Relaxed crystal structures

AgCd2AlS4 (I-42m), relaxed in r2SCAN+rVV10:
{"group": "I-42m", "cell": {"a": 5.796, "c": 10.929}, "sites": [["Ag", "2a", 0, 0, 0], ["Cd", "4d", 0, 0.5, 0.25], ["Al", "2b", 0, 0, 0.5], ["S", "8i", 0.2278, 0.2278, 0.3844]]}

AgCd2AlS4 (Pmn21), relaxed in r2SCAN+rVV10:
{"group": "Pmn2_1", "cell": {"a": 8.115, "b": 6.869, "c": 6.6}, "sites": [["Cd", "4b", 0.2528, 0.3244, 0], ["Ag", "2a", 0, 0.8415, -0.0044], ["Al", "2a", 0, 0.1767, 0.4949], ["S", "4b", 0.2313, 0.3236, 0.383], ["S", "2a", 0, 0.1816, 0.836], ["S", "2a", 0, 0.8675, 0.3805]]}

Cd3ZnTe4 (I-42m), relaxed in r2SCAN+rVV10:
{"group": "I-42m", "cell": {"a": 6.409, "c": 12.79}, "sites": [["Cd", "2a", 0, 0, 0], ["Cd", "4d", 0, 0.5, 0.25], ["Zn", "2b", 0, 0, 0.5], ["Te", "8i", 0.2377, 0.2377, 0.3803]]}

Mg2Cd2Te3Se (C2), relaxed in r2SCAN+rVV10:
{"group": "C2", "cell": {"a": 14.217, "b": 6.359, "c": 6.354, "beta": 116.51}, "sites": [["Mg", "4c", 0.1182, 0, 0.3837], ["Cd", "4c", 0.1219, 0.5252, 0.8632], ["Te", "2a", 0, 0.2572, 0], ["Te", "4c", 0.2498, 0.2652, 0.7406], ["Se", "2b", 0, 0.77, 0.5]]}

Mg2Cd2Te3Se (Cmm2), relaxed in r2SCAN+rVV10:
{"group": "Cmm2", "cell": {"a": 9.026, "b": 9.004, "c": 6.331}, "sites": [["Se", "2a", 0, 0, 0], ["Te", "2b", 0, 0.5, 0.0099], ["Te", "4c", 0.25, 0.25, 0.4901], ["Mg", "4d", 0.2351, 0, 0.2341], ["Cd", "4e", 0, 0.2449, 0.7549]]}
